Relaxed crystal structures

NiS2O6F2 (P-3), relaxed in r2SCAN+U:
{"group": "P-3", "cell": {"a": 4.942, "c": 6.927}, "sites": [["Ni", "1a", 0, 0, 0], ["S", "2d", "1/3", "2/3", 0.222], ["O", "6g", 0.0687, 0.3652, 0.1738], ["F", "2d", "1/3", "2/3", 0.4468]]}

Ni(ClO4)2 (R-3), relaxed in r2SCAN+U+rVV10:
{"group": "R-3", "cell": {"a": 4.738, "c": 20.973}, "sites": [["Ni", "3a", 0, 0, 0], ["Cl", "6c", 0, 0, 0.2509], ["O", "6c", 0, 0, 0.1839], ["O", "18f", 0.0126, 0.2954, 0.7246]]}

Ni(ClO4)2 (R-3), relaxed in rev-vdW-DF2:
{"group": "R-3", "cell": {"a": 4.752, "c": 21.812}, "sites": [["Ni", "3a", 0, 0, 0], ["Cl", "6c", 0, 0, 0.2533], ["O", "6c", 0, 0, 0.1881], ["O", "18f", 0.0117, 0.2991, 0.7229]]}

Ni5(TeO3)4Cl2 (C2/c), relaxed in r2SCAN+U+rVV10:
{"group": "C2/c", "cell": {"a": 19.303, "b": 5.229, "c": 16.206, "beta": 124.87}, "sites": [["Ni", "4e", 0, 0.2402, 0.25], ["Ni", "8f", 0.0087, 0.2196, 0.6211], ["Ni", "8f", 0.0909, 0.2139, 0.4723], ["Te", "8f", 0.1279, 0.3202, 0.1384], ["Te", "8f", 0.1501, 0.2908, 0.8793], ["Cl", "8f", 0.2394, 0.3047, 0.5949], ["O", "8f", 0.0414, 0.1661, 0.144], ["O", "8f", 0.0655, 0.4908, 0.3688], ["O", "8f", 0.0713, 0.3786, 0.5689], ["O", "8f", 0.0776, 0.0132, 0.8544], ["O", "8f", 0.0977, 0.1481, 0.0196], ["O", "8f", 0.117, 0.3382, 0.749]]}

NiS2O6F2 (R-3), relaxed in r2SCAN+U+rVV10:
{"group": "R-3", "cell": {"a": 4.875, "c": 20.515}, "sites": [["Ni", "3a", 0, 0, 0], ["S", "6c", 0, 0, 0.2583], ["F", "6c", 0, 0, 0.1824], ["O", "18f", 0.0279, 0.3018, 0.7254]]}
